Relaxed structures from a DFT study of a single Mo adatom on two layers of pseudomorphic W on Mo(110)

They can include metastable forms and reference structures, such as a clean host or a free molecule. Learned potentials proposed many of the starting structures, and made any amorphous part.

A clean slab (Mo48W32), relaxed in r2SCAN+rVV10 with the first 32 atoms held:
80
Lattice="10.8887 0 0 -3.6296 10.266 0 0 0 24.4" pbc="T T F"
Mo 0 0 2
Mo 2.722 0 2
Mo 5.444 0 2
Mo 8.166 0 2
Mo -0.907 2.567 2
Mo 1.815 2.567 2
Mo 4.537 2.567 2
Mo 7.259 2.567 2
Mo -1.815 5.133 2
Mo 0.907 5.133 2
Mo 3.63 5.133 2
Mo 6.352 5.133 2
Mo -2.722 7.7 2
Mo 0 7.7 2
Mo 2.722 7.7 2
Mo 5.444 7.7 2
Mo 0.907 1.283 4.223
Mo 3.63 1.283 4.223
Mo 6.352 1.283 4.223
Mo 9.074 1.283 4.223
Mo 0 3.85 4.223
Mo 2.722 3.85 4.223
Mo 5.444 3.85 4.223
Mo 8.166 3.85 4.223
Mo -0.907 6.416 4.223
Mo 1.815 6.416 4.223
Mo 4.537 6.416 4.223
Mo 7.259 6.416 4.223
Mo -1.815 8.983 4.223
Mo 0.907 8.983 4.223
Mo 3.63 8.983 4.223
Mo 6.352 8.983 4.223
Mo 0 0 6.448
Mo 2.722 0 6.448
Mo 5.444 0 6.448
Mo 8.166 0 6.448
Mo -0.907 2.567 6.448
Mo 1.815 2.567 6.448
Mo 4.537 2.567 6.448
Mo 7.259 2.567 6.448
Mo -1.815 5.133 6.448
Mo 0.907 5.133 6.448
Mo 3.63 5.133 6.448
Mo 6.352 5.133 6.448
Mo -2.722 7.7 6.448
Mo 0 7.7 6.448
Mo 2.722 7.7 6.448
Mo 5.444 7.7 6.448
W 0.907 1.283 8.687
W 3.63 1.283 8.687
W 6.352 1.283 8.687
W 9.074 1.283 8.687
W 0 3.85 8.687
W 2.722 3.85 8.687
W 5.444 3.85 8.687
W 8.166 3.85 8.687
W -0.907 6.416 8.687
W 1.815 6.416 8.687
W 4.537 6.416 8.687
W 7.259 6.416 8.687
W -1.815 8.983 8.687
W 0.907 8.983 8.687
W 3.63 8.983 8.687
W 6.352 8.983 8.687
W 0 0 10.861
W 2.722 0 10.861
W 5.444 0 10.861
W 8.166 0 10.861
W -0.907 2.567 10.861
W 1.815 2.567 10.861
W 4.537 2.567 10.861
W 7.259 2.567 10.861
W -1.815 5.133 10.861
W 0.907 5.133 10.861
W 3.63 5.133 10.861
W 6.352 5.133 10.861
W -2.722 7.7 10.861
W 0 7.7 10.861
W 2.722 7.7 10.861
W 5.444 7.7 10.861

A clean slab (Mo48W32), relaxed in PBEsol with the first 32 atoms held:
80
Lattice="10.8412 0 0 -3.6138 10.2212 0 0 0 24.2936" pbc="T T F"
Mo 0 0 1.991
Mo 2.71 0 1.991
Mo 5.421 0 1.991
Mo 8.131 0 1.991
Mo -0.903 2.555 1.991
Mo 1.807 2.555 1.991
Mo 4.517 2.555 1.991
Mo 7.228 2.555 1.991
Mo -1.807 5.111 1.991
Mo 0.903 5.111 1.991
Mo 3.614 5.111 1.991
Mo 6.324 5.111 1.991
Mo -2.71 7.666 1.991
Mo 0 7.666 1.991
Mo 2.71 7.666 1.991
Mo 5.421 7.666 1.991
Mo 0.903 1.278 4.204
Mo 3.614 1.278 4.204
Mo 6.324 1.278 4.204
Mo 9.034 1.278 4.204
Mo 0 3.833 4.204
Mo 2.71 3.833 4.204
Mo 5.421 3.833 4.204
Mo 8.131 3.833 4.204
Mo -0.903 6.388 4.204
Mo 1.807 6.388 4.204
Mo 4.517 6.388 4.204
Mo 7.228 6.388 4.204
Mo -1.807 8.944 4.204
Mo 0.903 8.944 4.204
Mo 3.614 8.944 4.204
Mo 6.324 8.944 4.204
Mo 0 0 6.417
Mo 2.71 0 6.417
Mo 5.421 0 6.417
Mo 8.131 0 6.417
Mo -0.903 2.555 6.417
Mo 1.807 2.555 6.417
Mo 4.517 2.555 6.417
Mo 7.228 2.555 6.417
Mo -1.807 5.111 6.417
Mo 0.903 5.111 6.417
Mo 3.614 5.111 6.417
Mo 6.324 5.111 6.417
Mo -2.71 7.666 6.417
Mo 0 7.666 6.417
Mo 2.71 7.666 6.417
Mo 5.421 7.666 6.417
W 0.903 1.278 8.648
W 3.614 1.278 8.648
W 6.324 1.278 8.648
W 9.034 1.278 8.648
W 0 3.833 8.648
W 2.71 3.833 8.648
W 5.421 3.833 8.648
W 8.131 3.833 8.648
W -0.903 6.388 8.648
W 1.807 6.388 8.648
W 4.517 6.388 8.648
W 7.228 6.388 8.648
W -1.807 8.944 8.648
W 0.903 8.944 8.648
W 3.614 8.944 8.648
W 6.324 8.944 8.648
W 0 0 10.822
W 2.71 0 10.822
W 5.421 0 10.822
W 8.131 0 10.822
W -0.903 2.555 10.822
W 1.807 2.555 10.822
W 4.517 2.555 10.822
W 7.228 2.555 10.822
W -1.807 5.111 10.822
W 0.903 5.111 10.822
W 3.614 5.111 10.822
W 6.324 5.111 10.822
W -2.71 7.666 10.822
W 0 7.666 10.822
W 2.71 7.666 10.822
W 5.421 7.666 10.822

A clean slab (Mo48W32), relaxed in RPBE with the first 32 atoms held:
80
Lattice="10.9981 0 0 -3.666 10.3691 0 0 0 24.6452" pbc="T T F"
Mo 0 0 2.02
Mo 2.75 0 2.02
Mo 5.499 0 2.02
Mo 8.249 0 2.02
Mo -0.916 2.592 2.02
Mo 1.833 2.592 2.02
Mo 4.583 2.592 2.02
Mo 7.332 2.592 2.02
Mo -1.833 5.185 2.02
Mo 0.917 5.185 2.02
Mo 3.666 5.185 2.02
Mo 6.416 5.185 2.02
Mo -2.749 7.777 2.02
Mo 0 7.777 2.02
Mo 2.75 7.777 2.02
Mo 5.499 7.777 2.02
Mo 0.916 1.296 4.265
Mo 3.666 1.296 4.265
Mo 6.416 1.296 4.265
Mo 9.165 1.296 4.265
Mo 0 3.888 4.265
Mo 2.75 3.888 4.265
Mo 5.499 3.888 4.265
Mo 8.249 3.888 4.265
Mo -0.916 6.481 4.265
Mo 1.833 6.481 4.265
Mo 4.583 6.481 4.265
Mo 7.332 6.481 4.265
Mo -1.833 9.073 4.265
Mo 0.916 9.073 4.265
Mo 3.666 9.073 4.265
Mo 6.416 9.073 4.265
Mo 0 0 6.511
Mo 2.75 0 6.511
Mo 5.499 0 6.511
Mo 8.249 0 6.511
Mo -0.916 2.592 6.511
Mo 1.833 2.592 6.511
Mo 4.583 2.592 6.511
Mo 7.332 2.592 6.511
Mo -1.833 5.185 6.511
Mo 0.917 5.185 6.511
Mo 3.666 5.185 6.511
Mo 6.416 5.185 6.511
Mo -2.749 7.777 6.511
Mo 0 7.777 6.511
Mo 2.75 7.777 6.511
Mo 5.499 7.777 6.511
W 0.916 1.296 8.775
W 3.666 1.296 8.775
W 6.416 1.296 8.775
W 9.165 1.296 8.775
W 0 3.888 8.775
W 2.75 3.888 8.775
W 5.499 3.888 8.775
W 8.249 3.888 8.775
W -0.916 6.481 8.775
W 1.833 6.481 8.775
W 4.583 6.481 8.775
W 7.332 6.481 8.775
W -1.833 9.073 8.775
W 0.916 9.073 8.775
W 3.666 9.073 8.775
W 6.416 9.073 8.775
W 0 0 10.972
W 2.75 0 10.972
W 5.499 0 10.972
W 8.249 0 10.972
W -0.916 2.592 10.972
W 1.833 2.592 10.972
W 4.583 2.592 10.972
W 7.332 2.592 10.972
W -1.833 5.185 10.972
W 0.917 5.185 10.972
W 3.666 5.185 10.972
W 6.416 5.185 10.972
W -2.749 7.777 10.972
W 0 7.777 10.972
W 2.75 7.777 10.972
W 5.499 7.777 10.972
